Relaxed structures from a DFT study of one Li atom on free-standing graphene with a six-atom hole (one ring) whose 6 rim atoms are replaced by O

They can include metastable forms and reference structures, such as a clean host or a free molecule. Learned potentials proposed many of the starting structures, and made any amorphous part.

A slab (C60LiO6), relaxed in r2SCAN+rVV10:
67
Lattice="14.7285 0 0 -7.3642 12.7552 0 0 0 14" pbc="T T F"
C 3.651 0.694 0.025
C 6.129 0.696 0.027
C 8.608 0.695 0.031
C 11.085 0.695 0.033
O 2.445 1.397 0.025
C 4.892 1.393 0.026
C 7.369 1.406 0.03
C 9.845 1.398 0.033
O 12.299 1.392 0.034
O 0.003 2.806 0.024
C 2.434 2.794 0.022
C 4.901 2.816 0.025
C 7.369 2.818 0.03
C 9.836 2.817 0.033
C 12.304 2.801 0.031
C -1.209 3.499 0.026
C 1.219 3.496 0.021
C 3.663 3.517 0.022
C 6.132 3.524 0.027
C 8.606 3.527 0.032
C 11.075 3.518 0.031
C -1.223 4.924 0.022
C 1.23 4.922 0.018
C 3.677 4.936 0.02
C 6.137 4.949 0.026
C 11.057 4.941 0.028
C 8.599 4.95 0.031
C -2.446 5.646 0.023
C 0.004 5.643 0.017
C 2.452 5.643 0.017
C 4.912 5.652 0.022
C 7.37 5.666 0.028
C 9.823 5.658 0.029
C -2.451 7.076 0.02
C 0.002 7.064 0.016
C 2.454 7.071 0.017
C 4.915 7.081 0.023
C 7.369 7.086 0.028
C 9.817 7.088 0.027
C -3.686 7.794 0.023
C -1.229 7.782 0.017
C 1.233 7.78 0.016
C 3.69 7.788 0.02
C 6.142 7.796 0.026
C 8.593 7.811 0.028
C -3.697 9.216 0.023
C -1.233 9.207 0.018
C 1.238 9.206 0.019
C 3.696 9.208 0.024
C 6.134 9.218 0.028
C 8.598 9.235 0.028
C -4.926 9.939 0.025
C -2.462 9.918 0.021
C 0.003 9.913 0.02
C 2.468 9.915 0.024
C 4.932 9.912 0.028
O 7.355 9.946 0.03
O -4.927 11.338 0.025
C -2.475 11.342 0.023
C 0.004 11.327 0.024
C 2.483 11.338 0.028
O 4.951 11.333 0.031
Li 6.863 11.89 0.028
C -3.711 12.047 0.024
C -1.234 12.038 0.025
C 1.245 12.037 0.028
C 3.714 12.054 0.031

A slab (C60LiO6, net moment 0.5 μB), relaxed in r2SCAN+rVV10:
67
Lattice="14.7285 0 0 -7.3642 12.7552 0 0 0 14" pbc="T T F"
Li 13.749 0.003 6.999
C 3.661 0.702 6.983
C 6.136 0.707 6.981
C 8.61 0.707 6.984
C 11.07 0.696 6.992
O 2.454 1.409 6.981
C 4.899 1.405 6.974
C 7.374 1.419 6.975
C 9.846 1.411 6.984
O 12.311 1.389 6.992
O 0.011 2.809 7.008
C 2.447 2.804 6.983
C 4.911 2.828 6.965
C 7.377 2.832 6.966
C 9.843 2.83 6.982
C 12.318 2.819 7.001
C -1.198 3.51 7.011
C 1.236 3.506 6.998
C 3.676 3.531 6.972
C 6.141 3.539 6.962
C 8.613 3.54 6.974
C 11.082 3.526 6.996
C -1.21 4.936 7.023
C 1.242 4.933 7.008
C 11.069 4.95 7.006
C 3.69 4.951 6.978
C 6.147 4.965 6.965
C 8.609 4.964 6.979
C -2.435 5.656 7.023
C 0.017 5.654 7.025
C 2.465 5.657 6.998
C 4.924 5.67 6.972
C 7.379 5.682 6.972
C 9.834 5.668 6.997
C -2.44 7.086 7.032
C 0.015 7.074 7.033
C 2.469 7.087 7.008
C 4.929 7.1 6.981
C 7.38 7.102 6.98
C 9.829 7.098 7.005
C -3.675 7.804 7.023
C -1.217 7.791 7.038
C 1.246 7.791 7.025
C 3.705 7.807 6.997
C 6.154 7.818 6.981
C 8.607 7.823 6.994
C -3.688 9.225 7.022
C -1.223 9.216 7.034
C 1.249 9.216 7.025
C 3.717 9.228 7.005
C 6.166 9.247 6.99
C 8.601 9.249 6.999
C -4.916 9.95 7.009
C -2.453 9.927 7.025
C 0.013 9.923 7.027
C 2.479 9.925 7.014
C 4.955 9.938 6.998
O 7.376 9.948 6.992
O -4.91 11.347 7.006
C 0.009 11.337 7.01
C 2.481 11.345 7.006
C -2.465 11.351 7.009
O 4.946 11.368 7.004
C -1.228 12.049 7.001
C 1.247 12.048 7
C -3.703 12.054 6.998
C 3.706 12.06 7

A slab (C60LiO6, net moment 0.5 μB), relaxed in r2SCAN+rVV10:
67
Lattice="14.7285 0 0 -7.3642 12.7552 0 0 0 14" pbc="T T F"
C 3.645 0.707 6.989
C 6.121 0.708 6.99
C 8.6 0.708 6.997
C 11.08 0.706 7.004
O 2.432 1.403 6.989
C 4.885 1.409 6.987
C 7.361 1.419 6.992
C 9.839 1.407 7.001
O 12.287 1.409 7.004
O -0.002 2.818 7.003
C 2.424 2.812 6.994
C 4.894 2.83 6.988
C 7.36 2.831 6.993
C 9.829 2.828 7.003
C 12.295 2.808 7.008
C -1.217 3.509 7.008
C 1.21 3.51 7.001
C 3.656 3.531 6.992
C 6.124 3.538 6.991
C 8.598 3.538 7
C 11.068 3.529 7.008
C -1.228 4.934 7.012
C 1.225 4.937 7.006
C 11.053 4.95 7.011
C 3.672 4.952 6.997
C 6.13 4.963 6.995
C 8.592 4.962 7.002
C -2.45 5.656 7.013
C -0.001 5.656 7.011
C 2.448 5.659 7.004
C 4.908 5.67 6.997
C 7.362 5.679 7
C 9.818 5.665 7.008
C -2.453 7.084 7.012
C 0 7.076 7.012
C 2.453 7.088 7.007
C 4.914 7.101 7.002
C 7.361 7.098 7.002
C 9.815 7.092 7.008
C -3.688 7.799 7.009
C -1.231 7.793 7.011
C 1.231 7.794 7.01
C 3.689 7.808 7.006
C 6.139 7.822 7.002
C 8.59 7.81 7.005
C -3.696 9.221 7.003
C -1.236 9.218 7.006
C 1.236 9.22 7.009
C 3.699 9.227 7.007
C 6.134 9.249 7.003
C 8.596 9.228 7.002
C -4.927 9.923 6.999
C -2.466 9.928 7.001
C -0.001 9.926 7.006
C 2.465 9.931 7.007
C 4.93 9.953 7.005
O 7.377 9.957 7.001
O -4.948 11.345 6.992
C -2.482 11.35 6.994
C -0.004 11.339 7
C 2.476 11.354 7.004
O 4.931 11.35 7.003
Li -6.864 11.907 6.997
C -1.243 12.049 6.994
C -3.712 12.065 6.991
C 1.237 12.05 7
C 3.713 12.061 7.004

A slab (C60O6), relaxed in r2SCAN+rVV10:
66
Lattice="14.7285 0 0 -7.3642 12.7552 0 0 0 14" pbc="T T F"
C 3.646 0.692 0.035
C 6.127 0.695 0.031
C 8.609 0.695 0.024
C 11.089 0.692 0.02
O 2.45 1.4 0.037
C 4.89 1.39 0.037
C 7.368 1.408 0.032
C 9.845 1.39 0.025
O 12.286 1.401 0.023
O 0.003 2.813 0.027
C 2.434 2.79 0.036
C 4.902 2.816 0.041
C 7.368 2.816 0.038
C 9.834 2.816 0.031
C 12.301 2.79 0.025
C -1.208 3.495 0.025
C 1.215 3.494 0.03
C 3.661 3.519 0.038
C 6.128 3.524 0.042
C 8.608 3.524 0.037
C 11.075 3.519 0.029
C -1.226 4.921 0.022
C 1.233 4.921 0.025
C 3.677 4.938 0.034
C 11.058 4.938 0.029
C 6.134 4.952 0.04
C 8.601 4.952 0.038
C -2.446 5.644 0.023
C 0.004 5.644 0.019
C 2.453 5.644 0.025
C 4.915 5.656 0.034
C 7.368 5.672 0.038
C 9.82 5.656 0.033
C -2.449 7.076 0.019
C 0.004 7.06 0.013
C 2.456 7.076 0.017
C 4.918 7.087 0.027
C 7.368 7.087 0.033
C 9.817 7.087 0.029
C -3.687 7.794 0.023
C -1.23 7.779 0.013
C 1.237 7.779 0.011
C 3.694 7.794 0.018
C 6.138 7.81 0.028
C 8.597 7.81 0.03
C -3.703 9.212 0.022
C -1.236 9.207 0.012
C 1.243 9.207 0.008
C 3.71 9.212 0.012
C 6.156 9.237 0.022
C 8.579 9.237 0.027
C -4.93 9.941 0.026
C -2.463 9.915 0.018
C 0.004 9.916 0.01
C 2.47 9.915 0.008
C 4.937 9.941 0.015
O 7.368 9.918 0.025
O -4.914 11.331 0.027
C -2.474 11.341 0.023
C 0.004 11.323 0.015
C 2.481 11.341 0.011
O 4.921 11.331 0.013
C -3.718 12.039 0.029
C -1.237 12.036 0.023
C 1.244 12.036 0.015
C 3.725 12.039 0.014
